Relaxed structures: Ia-3 Sc2O3(100) on P42/ncm AuBr(001)

1 cell of Sc2O3(100) on 5 of AuBr(001), with [001] along [120]; the film is strained by −4.9% and −4.9% in the plane and +4.3% along its normal. The learned potential PET-MAD placed the film on the substrate, for up to three pairs of terminations. DFT then relaxed up to 6 Å on each side of the interface, with the rest of the substrate held and the rest of the film rigid, and the same atoms of each slab alone.

The interface (30 Au, 30 Br, 96 O and 64 Sc atoms), relaxed in r2SCAN+rVV10:
220
Lattice="4.1836 8.3673 0 -8.3673 4.1836 0 0 0 53.76" pbc="T T F"
Br 0.002 2.089 6.99
Br -4.181 6.273 6.99
Br 0.002 6.273 6.99
Br -4.181 10.457 6.99
Br 0.002 10.457 6.99
Au -5.226 3.131 8.985
Au -1.042 3.131 8.985
Au -7.319 5.225 8.983
Au -3.136 5.225 8.983
Au 1.048 5.225 8.983
Au -5.226 7.314 8.985
Au -1.042 7.314 8.985
Au 3.141 7.314 8.985
Au -3.136 9.409 8.983
Au 1.048 9.409 8.983
Br -6.273 4.176 10.969
Br -2.089 4.176 10.969
Br -6.273 8.36 10.969
Br -2.089 8.36 10.969
Br 2.095 8.36 10.969
Br -4.184 2.092 13.272
Br 0 2.092 13.272
Br -4.184 6.276 13.272
Br 0 6.276 13.272
Br -4.184 10.459 13.272
Au -1.046 1.046 15.258
Au -3.138 3.138 15.258
Au 1.046 3.138 15.258
Au -5.23 5.23 15.258
Au -1.046 5.23 15.258
Au -3.138 7.321 15.258
Au 1.046 7.321 15.258
Au -5.23 9.413 15.258
Au -1.046 9.413 15.258
Au -3.138 11.505 15.258
Br -6.276 4.184 17.244
Br -2.092 4.184 17.244
Br 2.092 4.184 17.244
Br -2.092 8.367 17.244
Br 2.092 8.367 17.244
Br -4.033 10.334 19.333
Br -4.21 6.298 19.494
Br -0.327 2.087 19.734
Br 0.046 6.56 19.68
Br 0.035 10.355 19.832
Au 3.273 7.065 21.351
Au -5.361 7.34 21.416
Au -5.406 3.358 21.515
Au 0.931 5.245 21.534
Au -3.115 9.3 21.483
Au -7.486 5.189 21.576
Au -3.152 5.425 21.557
Au -1.282 3.249 21.719
Au -1.007 7.508 21.764
Au 0.675 9.842 22.209
Br 1.64 3.785 23.423
Br -6.149 4.478 23.638
Br -2.063 4.67 23.654
Br -2.492 8.326 23.718
Br 2.998 7.248 23.755
O 0.877 9.868 24.179
Sc 1.082 8.327 25.53
Sc -2.99 10.836 25.494
Sc -3.494 2.985 25.723
Sc 2.458 4.935 25.83
O -1.309 10.539 26.322
O -5.427 7.348 26.443
O -1.748 3.575 26.479
O 2.187 6.962 26.461
O -7.546 3.954 26.641
O -2.662 6.718 26.613
O -0.338 7.657 26.557
O -4.078 9.656 26.631
O -4.261 4.405 26.847
O 1.148 9.75 26.909
O 0.923 4.653 26.955
Sc -2.526 5.131 27.668
Sc -3.777 7.787 27.687
Sc -5.827 3.795 27.873
Sc 0.605 6.411 27.892
Sc -0.7 9.203 27.859
Sc -4.74 11.362 27.945
Sc -1.572 2.289 28.015
Sc -6.715 7.216 27.963
O -6.136 5.454 28.925
O -0.838 5.543 28.949
O -2.42 8.778 28.89
O 2.937 8.857 28.902
O 0.062 2.731 29.212
O -3.347 6.311 29.233
O 2.228 6.349 29.216
O -5.415 7.98 29.215
O -0.751 10.831 29.187
O -2.479 3.474 29.253
O 0.096 7.978 29.284
O -3.276 11.572 29.305
Sc -7.873 5.059 30.092
Sc -1.656 7.136 30.064
Sc -0.857 4.168 30.438
Sc -4.984 6.259 30.421
Sc 1.791 8.051 30.436
Sc -2.369 10.141 30.427
Sc -3.715 2.971 30.782
Sc -5.788 9.245 30.785
O -0.754 0.383 31.647
O 0.824 4.258 31.565
O -4.109 4.845 31.565
O -6.656 5.552 31.646
O -1.265 5.872 31.647
O -1.962 8.43 31.648
O 0.882 9.458 31.564
O -4.05 10.044 31.566
O -1.982 3.341 31.959
O 1.836 6.663 31.959
O -5.063 7.639 31.96
O -1.245 10.962 31.96
Sc -1.767 1.614 32.99
Sc -5.643 4.323 32.99
Sc -2.659 5.061 32.99
Sc 0.326 5.798 32.99
Sc -6.843 7.152 32.99
Sc -3.552 8.506 32.99
Sc -0.568 9.245 32.99
Sc -4.751 11.335 32.989
O -0.255 2.479 34.02
O -3.337 6.778 34.02
O 0.11 7.525 34.019
O -2.971 11.824 34.019
O -3.356 1.688 34.332
O -4.053 4.247 34.332
O 1.338 4.566 34.332
O -4.565 9.736 34.333
O -1.208 5.276 34.415
O -6.142 5.86 34.414
O 2.915 8.441 34.414
O -2.019 9.028 34.414
Sc -7.889 5.06 35.208
Sc -1.614 7.152 35.209
Sc -0.276 3.869 35.556
Sc -4.46 5.961 35.556
Sc 1.233 8.342 35.555
Sc -2.95 10.435 35.556
Sc -3.705 2.968 35.903
Sc -5.796 9.244 35.903
O -1.959 3.768 36.698
O 2.166 6.936 36.697
O -5.394 7.366 36.696
O -1.268 10.534 36.697
O 0.129 2.155 36.78
O -7.541 3.78 36.779
O -2.846 6.658 36.779
O -0.381 7.644 36.779
O -4.439 4.571 37.092
O 0.847 4.686 37.092
O -4.073 9.617 37.092
O 1.212 9.731 37.092
Sc -1.46 2.23 38.122
Sc -5.95 3.706 38.122
Sc -2.659 5.06 38.122
Sc 0.632 6.415 38.122
Sc -6.843 7.153 38.122
Sc -3.859 7.889 38.122
Sc -0.567 9.243 38.122
Sc -4.751 11.337 38.122
O -6.166 5.433 39.151
O -0.88 5.548 39.151
O -2.347 8.755 39.152
O 2.938 8.869 39.152
O -4.938 2.474 39.465
O 0.073 2.753 39.547
O -2.473 3.461 39.465
O -3.36 6.349 39.546
O 2.222 6.339 39.464
O -5.448 7.963 39.465
O 0.133 7.952 39.546
O -3.3 11.551 39.547
Sc -1.632 7.169 40.304
Sc -7.866 5.052 40.356
Sc -0.774 4.163 40.65
Sc 1.806 8.094 40.649
Sc -5.04 6.194 40.679
Sc -2.42 10.154 40.724
Sc -3.721 2.944 41.028
Sc -5.754 9.253 41.066
O -1.197 5.901 41.845
O 0.89 4.258 41.914
O -4.126 4.777 41.86
O -6.642 5.503 41.932
O -2.015 8.415 41.916
O 3.441 8.713 41.879
O 0.86 9.476 41.949
O -4.056 10.077 41.948
O -1.929 3.334 42.077
O 1.806 6.739 42.092
O -4.962 7.55 42.125
O -1.285 10.948 42.239
Sc -1.64 1.601 43.065
Sc -2.556 4.986 43.073
Sc 0.359 5.983 43.134
Sc -5.821 4.274 43.272
Sc -0.778 9.192 43.271
Sc -3.692 8.499 43.35
Sc 3.434 7.094 43.452
Sc -6.575 7.41 43.453
O -5.661 9.206 44.049
O -0.169 2.656 44.155
O -3.331 6.59 44.264
O 0.003 7.587 44.264
O -3.204 11.925 44.277
O -0.904 5.164 44.508
O -3.569 3.84 44.624
O 2.724 8.677 44.579
O -2.188 8.925 44.661
O -5.998 5.814 44.825
Sc -1.616 7.028 45.317
Sc 0.228 1.114 45.365
Sc -4.132 5.415 45.642
Sc -1.399 3.732 45.816
O -2.413 5.541 46.616
O -0.515 2.39 46.752

The strained slab of Ia-3 Sc2O3(100) alone (96 O and 64 Sc atoms), relaxed in r2SCAN+rVV10:
160
Lattice="4.1836 8.3673 0 -8.3673 4.1836 0 0 0 35.84" pbc="T T F"
O -2.588 1.441 6.753
O -4.96 10.742 6.771
Sc 2.551 8.364 7.566
Sc -3.252 10.888 7.794
Sc -3.401 2.671 8.066
Sc 2.535 5.127 8.118
O -1.402 10.639 8.625
O -8.13 4.131 8.687
O -5.26 7.457 8.776
O -1.701 3.447 8.901
O 1.933 7.026 8.897
O -4.112 4.475 9.166
O 0.933 4.678 9.234
O -4.088 9.741 9.171
O 1.036 9.581 9.388
O -1.63 7.167 9.459
Sc -2.377 5.043 10.012
Sc -3.701 7.798 10.07
Sc -0.842 9.15 10.117
Sc -5.668 3.805 10.169
Sc 0.459 6.413 10.167
Sc -6.691 7.271 10.214
Sc 3.514 7.15 10.35
Sc -1.648 2.177 10.407
O -6.116 5.464 11.194
O -2.52 8.82 11.334
O 2.919 8.816 11.343
O -0.79 5.47 11.367
O 0.075 2.701 11.507
O -3.34 6.272 11.475
O -5.356 7.983 11.516
O -0.749 10.816 11.479
O -3.249 11.597 11.526
O -2.493 3.512 11.575
O 2.111 6.315 11.554
O 0.041 7.993 11.574
Sc -7.861 5.051 12.395
Sc -1.659 7.128 12.379
Sc -4.982 6.252 12.721
Sc -0.833 4.115 12.783
Sc 1.731 8.025 12.777
Sc -2.388 10.183 12.759
Sc -3.716 2.965 13.105
Sc -5.793 9.235 13.103
O 0.825 4.255 13.893
O -4.109 4.841 13.892
O 0.883 9.455 13.891
O -4.05 10.04 13.893
O -0.753 0.379 13.974
O -6.655 5.549 13.974
O -1.264 5.868 13.975
O -1.962 8.427 13.975
O -1.981 3.338 14.287
O 1.837 6.659 14.287
O -5.062 7.635 14.287
O -1.244 10.958 14.287
Sc -1.766 1.61 15.317
Sc -5.642 4.319 15.317
Sc -2.658 5.058 15.317
Sc 0.327 5.794 15.317
Sc -6.842 7.148 15.317
Sc -3.551 8.502 15.317
Sc -0.567 9.241 15.317
Sc -4.75 11.332 15.317
O -0.254 2.476 16.347
O -3.337 6.774 16.347
O 0.111 7.521 16.347
O -2.97 11.82 16.346
O -3.355 1.684 16.66
O -4.052 4.244 16.659
O 1.339 4.562 16.66
O -1.207 5.272 16.743
O -6.141 5.856 16.741
O 2.916 8.438 16.741
O -2.018 9.024 16.742
O -4.564 9.732 16.66
Sc -7.888 5.056 17.535
Sc -1.613 7.149 17.536
Sc -0.275 3.865 17.883
Sc -4.459 5.957 17.883
Sc 1.234 8.339 17.882
Sc -2.95 10.432 17.883
Sc -3.704 2.965 18.23
Sc -5.796 9.241 18.23
O -1.958 3.765 19.025
O 2.167 6.933 19.024
O -5.393 7.363 19.023
O -1.267 10.53 19.025
O 0.13 2.151 19.107
O -7.54 3.776 19.107
O -2.845 6.655 19.106
O -0.38 7.641 19.106
O -4.438 4.567 19.419
O 0.848 4.683 19.419
O -4.072 9.613 19.419
O 1.213 9.727 19.419
Sc -1.459 2.227 20.449
Sc -5.949 3.703 20.449
Sc -2.658 5.056 20.449
Sc 0.633 6.411 20.449
Sc -6.843 7.149 20.449
Sc -3.858 7.886 20.449
Sc -0.566 9.24 20.449
Sc -4.75 11.333 20.449
O -6.165 5.429 21.479
O -0.879 5.545 21.479
O -2.346 8.751 21.479
O 2.939 8.866 21.479
O -4.937 2.471 21.792
O -2.473 3.457 21.792
O 2.223 6.336 21.791
O -5.447 7.96 21.792
O 0.074 2.749 21.874
O -3.359 6.346 21.873
O 0.134 7.948 21.873
O -3.299 11.547 21.875
Sc -1.632 7.166 22.632
Sc -7.865 5.049 22.684
Sc -0.773 4.16 22.977
Sc -5.039 6.191 23.006
Sc 1.806 8.091 22.976
Sc -2.419 10.15 23.051
Sc -3.72 2.941 23.355
Sc -5.753 9.25 23.393
O 0.891 4.255 24.241
O -4.125 4.774 24.188
O -1.196 5.897 24.172
O -2.014 8.412 24.243
O 3.442 8.71 24.206
O -6.641 5.5 24.259
O 0.861 9.473 24.276
O -4.055 10.073 24.275
O -1.928 3.33 24.404
O 1.807 6.736 24.419
O -4.962 7.547 24.453
O -1.284 10.945 24.566
Sc -1.639 1.598 25.392
Sc -2.555 4.982 25.401
Sc 0.36 5.98 25.461
Sc -5.82 4.271 25.599
Sc -0.777 9.189 25.598
Sc -3.691 8.496 25.678
Sc 3.435 7.091 25.779
Sc -6.574 7.406 25.78
O -5.66 9.202 26.376
O -0.168 2.653 26.482
O -3.33 6.586 26.591
O 0.004 7.584 26.591
O -3.203 11.922 26.604
O -0.903 5.161 26.836
O 2.725 8.673 26.907
O -3.568 3.836 26.951
O -2.188 8.921 26.988
O -5.997 5.81 27.152
Sc -1.615 7.025 27.644
Sc 0.229 1.11 27.692
Sc -4.131 5.412 27.97
Sc -1.398 3.728 28.143
O -2.412 5.537 28.943
O -0.514 2.387 29.079

The interface (30 Au, 30 Br, 96 O and 64 Sc atoms), relaxed in r2SCAN+rVV10:
220
Lattice="4.1836 8.3673 0 -8.3673 4.1836 0 0 0 53.76" pbc="T T F"
Br 0.002 2.089 6.881
Br -4.181 6.273 6.881
Br 0.002 6.273 6.881
Br -4.181 10.457 6.881
Br 0.002 10.457 6.881
Au -5.226 3.131 8.876
Au -1.042 3.131 8.876
Au -7.319 5.225 8.874
Au -3.136 5.225 8.874
Au 1.048 5.225 8.874
Au -5.226 7.314 8.876
Au -1.042 7.314 8.876
Au 3.141 7.314 8.876
Au -3.136 9.409 8.874
Au 1.048 9.409 8.874
Br -6.273 4.176 10.86
Br -2.089 4.176 10.86
Br -6.273 8.36 10.86
Br -2.089 8.36 10.86
Br 2.095 8.36 10.86
Br -4.184 2.092 13.162
Br 0 2.092 13.162
Br -4.184 6.276 13.162
Br 0 6.276 13.162
Br -4.184 10.459 13.162
Au -1.046 1.046 15.149
Au -3.138 3.138 15.149
Au 1.046 3.138 15.149
Au -5.23 5.23 15.149
Au -1.046 5.23 15.149
Au -3.138 7.321 15.149
Au 1.046 7.321 15.149
Au -5.23 9.413 15.149
Au -1.046 9.413 15.149
Au -3.138 11.505 15.149
Br -6.276 4.184 17.135
Br -2.092 4.184 17.135
Br 2.092 4.184 17.135
Br -2.092 8.367 17.135
Br 2.092 8.367 17.135
Br -4.172 6.343 19.235
Br -0.002 10.379 19.243
Br -0.001 2.125 19.575
Br 0.243 6.098 19.798
Br -4.477 10.714 19.791
Au -5.306 3.114 21.158
Au -3.056 5.276 21.168
Au -5.201 7.123 21.361
Au -1.071 7.542 21.424
Au -3.138 9.242 21.369
Au 1.022 9.643 21.389
Au -1.033 3.286 21.506
Au -7.334 5.109 21.482
Au 0.755 5.699 22.209
Au 3.443 6.94 22.205
Br -5.954 4.007 23.413
Br -2.372 4.442 23.431
Br -6.027 7.564 23.581
Br -2.116 8.397 23.588
Br 1.787 9.288 23.643
O 0.636 5.966 24.241
O -4.811 10.914 24.233
Sc -0.956 5.889 25.399
Sc -3.233 11.038 25.406
Sc 2.09 6.369 25.605
Sc -4.183 4.276 25.781
O -6.182 3.929 26.427
O -2.186 4.629 26.428
O -1.652 7.272 26.578
O 1.479 8.204 26.584
O -5.662 8.719 26.576
O -2.534 9.652 26.573
O -3.847 2.733 26.931
O -4.52 5.822 26.929
O 0.423 5.771 26.89
O -4.61 11.153 26.89
Sc -0.035 7.602 27.759
Sc -4.151 9.319 27.757
Sc -2.783 6.244 27.86
Sc -1.401 10.678 27.859
Sc -2.233 3.286 27.975
Sc 1.36 4.393 27.994
Sc -6.133 5.269 27.976
Sc 2.823 8.342 28.005
O -0.427 3.888 28.891
O -7.94 4.667 28.893
O -3.697 7.659 28.954
O -0.489 9.265 28.955
O -1.853 1.705 29.188
O -6.515 6.85 29.186
O -5.453 3.925 29.252
O -2.914 4.629 29.252
O -1.26 6.741 29.293
O 1.532 7.553 29.282
O -5.72 9.369 29.277
O -2.927 10.182 29.29
Sc 0 2.186 30.056
Sc -2.093 8.462 30.093
Sc -1.186 5.064 30.435
Sc -5.08 7.71 30.443
Sc 0.894 9.213 30.445
Sc -2.998 11.858 30.435
Sc -4.184 4.278 30.828
Sc 2.09 6.369 30.837
O -3.384 2.531 31.584
O -4.985 6.024 31.584
O 0.214 5.965 31.583
O -4.399 10.957 31.582
O -0.494 3.419 31.665
O -7.875 5.137 31.665
O -3.372 8.112 31.666
O -0.813 8.81 31.666
O -5.788 3.544 31.978
O -2.58 5.012 31.978
O 1.718 8.093 31.978
O -5.903 8.83 31.978
Sc -2.093 3.232 33.008
Sc 0.736 4.432 33.008
Sc -6.277 5.324 33.008
Sc -3.447 6.523 33.008
Sc -0.003 7.416 33.008
Sc 3.445 8.307 33.008
Sc -4.186 9.507 33.008
Sc -0.739 10.401 33.008
O -1.605 1.452 34.038
O -1.719 6.737 34.038
O -6.765 7.103 34.038
O -2.466 10.184 34.038
O 0.811 6.022 34.35
O -3.691 3.045 34.351
O -0.801 3.933 34.432
O -7.566 4.623 34.432
O -4.677 5.51 34.351
O -3.969 8.056 34.433
O -0.217 8.867 34.434
O -4.996 10.902 34.351
Sc -0.001 2.186 35.227
Sc -2.094 8.461 35.227
Sc -0.902 5.614 35.574
Sc -5.376 7.124 35.574
Sc 1.19 9.799 35.574
Sc -3.284 11.307 35.574
Sc -4.186 4.278 35.921
Sc 2.09 6.37 35.922
O -6.061 3.874 36.715
O -2.308 4.681 36.714
O 1.29 8.116 36.716
O -5.475 8.807 36.716
O -1.28 1.837 36.798
O -7.088 6.718 36.798
O -1.599 7.229 36.797
O -2.586 9.694 36.797
O -3.811 2.554 37.11
O 0.488 5.636 37.11
O -4.558 6.001 37.11
O -4.672 11.287 37.11
Sc -2.094 3.231 38.14
Sc 1.353 4.125 38.14
Sc -6.278 5.324 38.14
Sc -2.831 6.216 38.141
Sc -0.001 7.416 38.14
Sc 2.828 8.615 38.14
Sc -4.185 9.508 38.14
Sc -1.356 10.707 38.14
O -0.374 3.909 39.17
O -7.994 4.646 39.17
O -3.696 7.728 39.17
O -0.49 9.195 39.17
O -5.464 3.93 39.482
O -2.904 4.627 39.483
O 1.598 7.601 39.483
O -5.783 9.321 39.483
O -1.878 1.78 39.565
O -1.291 6.715 39.564
O -6.492 6.775 39.566
O -2.893 10.208 39.564
Sc -0.001 2.187 40.315
Sc -2.093 8.462 40.327
Sc -1.198 5.03 40.695
Sc -5.098 7.674 40.707
Sc 0.912 9.247 40.71
Sc -2.986 11.893 40.694
Sc -4.183 4.275 41.038
Sc 2.089 6.37 41.083
O -3.344 2.565 41.847
O -5.022 5.985 41.839
O -0.586 3.376 41.857
O -7.779 5.179 41.855
O -3.38 8.125 41.908
O -0.804 8.797 41.912
O -4.421 11.028 41.945
O 0.234 5.897 41.953
O -5.777 3.45 42.178
O -2.589 5.098 42.178
O 1.672 8.067 42.264
O -5.857 8.856 42.258
Sc 0.716 4.14 43.134
Sc 3.47 8.599 43.133
Sc -3.53 6.482 43.246
Sc -0.117 7.447 43.179
Sc -4.068 9.481 43.167
Sc -0.652 10.438 43.255
Sc -2.121 3.464 43.409
Sc -6.244 5.085 43.406
O -1.621 1.627 44.184
O -6.737 6.925 44.177
O -1.803 6.927 44.162
O -2.388 9.999 44.164
O -3.747 3.058 44.58
O -0.608 4.097 44.573
O -7.749 4.445 44.567
O -4.609 5.487 44.572
O -4.108 8.241 44.862
O -0.09 8.684 44.881
Sc -2.107 8.462 45.273
Sc -2.928 1.637 45.676
Sc 0.007 2.19 45.67
Sc -5.424 6.91 45.668
O -1.508 1.827 46.87
O -6.83 6.738 46.868

The strained slab of Ia-3 Sc2O3(100) alone (96 O and 64 Sc atoms), relaxed in r2SCAN+rVV10:
160
Lattice="4.1836 8.3673 0 -8.3673 4.1836 0 0 0 35.84" pbc="T T F"
O 0.573 6.038 6.618
O -4.756 10.89 6.619
Sc -0.851 5.837 7.801
Sc 2.092 6.373 7.808
Sc -3.332 11.091 7.802
Sc -4.183 4.281 8.214
O -6.192 4.048 8.632
O -2.175 4.514 8.632
O -1.657 7.253 8.913
O 1.482 8.294 8.912
O -5.665 8.635 8.913
O -2.526 9.676 8.914
O -3.889 2.755 9.338
O -4.477 5.808 9.337
O 0.458 5.809 9.31
O -4.64 11.12 9.31
Sc -0.027 7.648 10.072
Sc -4.157 9.282 10.072
Sc -2.742 6.255 10.236
Sc -1.442 10.675 10.236
Sc -2.21 3.268 10.311
Sc 1.377 4.411 10.348
Sc -6.157 5.294 10.311
Sc 2.807 8.335 10.348
O -0.422 3.882 11.226
O -7.945 4.68 11.226
O -3.682 7.647 11.306
O -0.501 9.283 11.306
O -1.857 1.713 11.541
O -6.509 6.849 11.542
O -5.47 3.949 11.585
O -2.896 4.614 11.585
O -1.246 6.75 11.647
O 1.514 7.56 11.629
O -5.697 9.371 11.629
O -2.937 10.18 11.647
Sc 0 2.19 12.401
Sc -2.091 8.465 12.444
Sc -1.178 5.065 12.778
Sc -5.074 7.715 12.79
Sc 0.891 9.215 12.79
Sc -3.004 11.866 12.778
Sc -4.183 4.282 13.163
Sc 2.092 6.374 13.175
O -3.382 2.535 13.929
O -4.984 6.028 13.929
O 0.215 5.969 13.928
O -4.398 10.961 13.927
O -0.492 3.423 14.01
O -7.874 5.141 14.01
O -3.37 8.116 14.011
O -0.812 8.814 14.011
O -5.786 3.548 14.323
O -2.579 5.016 14.323
O 1.719 8.097 14.323
O -5.902 8.834 14.323
Sc -2.092 3.236 15.353
Sc 0.737 4.436 15.353
Sc -6.275 5.328 15.353
Sc -3.446 6.527 15.353
Sc -0.001 7.42 15.353
Sc 3.446 8.312 15.353
Sc -4.185 9.511 15.353
Sc -0.738 10.405 15.353
O -1.603 1.456 16.383
O -1.718 6.741 16.383
O -6.764 7.107 16.383
O -2.465 10.188 16.383
O -3.69 3.049 16.696
O -4.676 5.513 16.696
O 0.812 6.026 16.695
O -4.995 10.906 16.696
O -0.8 3.937 16.777
O -7.565 4.627 16.777
O -3.968 8.06 16.778
O -0.216 8.871 16.779
Sc 0 2.19 17.572
Sc -2.092 8.465 17.572
Sc -0.901 5.618 17.919
Sc -5.375 7.128 17.919
Sc 1.191 9.803 17.919
Sc -3.282 11.311 17.918
Sc -4.184 4.282 18.267
Sc 2.092 6.374 18.267
O -1.278 1.841 19.143
O -6.06 3.878 19.061
O -2.306 4.685 19.059
O -7.087 6.722 19.143
O -1.598 7.233 19.142
O 1.292 8.12 19.061
O -5.474 8.811 19.061
O -2.584 9.698 19.142
O -3.81 2.558 19.455
O 0.489 5.64 19.455
O -4.557 6.005 19.455
O -4.671 11.291 19.455
Sc -2.093 3.235 20.485
Sc 1.354 4.129 20.485
Sc -6.277 5.328 20.485
Sc -2.829 6.22 20.486
Sc 0 7.42 20.485
Sc 2.83 8.619 20.485
Sc -4.184 9.512 20.485
Sc -1.355 10.711 20.485
O -0.373 3.913 21.515
O -7.993 4.649 21.515
O -3.695 7.732 21.516
O -0.488 9.199 21.515
O -5.463 3.934 21.827
O -2.903 4.631 21.828
O 1.599 7.605 21.828
O -5.781 9.325 21.828
O -1.876 1.784 21.91
O -1.289 6.719 21.909
O -6.491 6.779 21.911
O -2.892 10.212 21.909
Sc 0 2.191 22.66
Sc -2.091 8.466 22.673
Sc -1.197 5.034 23.04
Sc -2.985 11.897 23.039
Sc -5.097 7.678 23.052
Sc 0.914 9.251 23.055
Sc -4.182 4.279 23.383
Sc 2.09 6.374 23.428
O -3.343 2.569 24.192
O -0.585 3.38 24.202
O -7.778 5.183 24.2
O -5.021 5.989 24.184
O 0.235 5.901 24.298
O -3.378 8.129 24.253
O -0.803 8.801 24.257
O -4.42 11.032 24.29
O -5.776 3.454 24.523
O -2.587 5.102 24.523
O 1.673 8.071 24.609
O -5.856 8.86 24.604
Sc 0.717 4.144 25.479
Sc -0.116 7.45 25.524
Sc 3.471 8.603 25.478
Sc -4.067 9.485 25.512
Sc -3.529 6.486 25.591
Sc -0.651 10.442 25.6
Sc -2.119 3.468 25.754
Sc -6.242 5.089 25.751
O -1.62 1.631 26.529
O -6.736 6.929 26.522
O -1.801 6.931 26.508
O -2.387 10.003 26.509
O -3.746 3.062 26.925
O -0.607 4.101 26.918
O -7.748 4.449 26.912
O -4.608 5.491 26.917
O -4.107 8.245 27.207
O -0.089 8.688 27.226
Sc -2.106 8.466 27.618
Sc -2.927 1.641 28.021
Sc 0.008 2.194 28.015
Sc -5.423 6.914 28.013
O -1.507 1.831 29.215
O -6.829 6.742 29.213
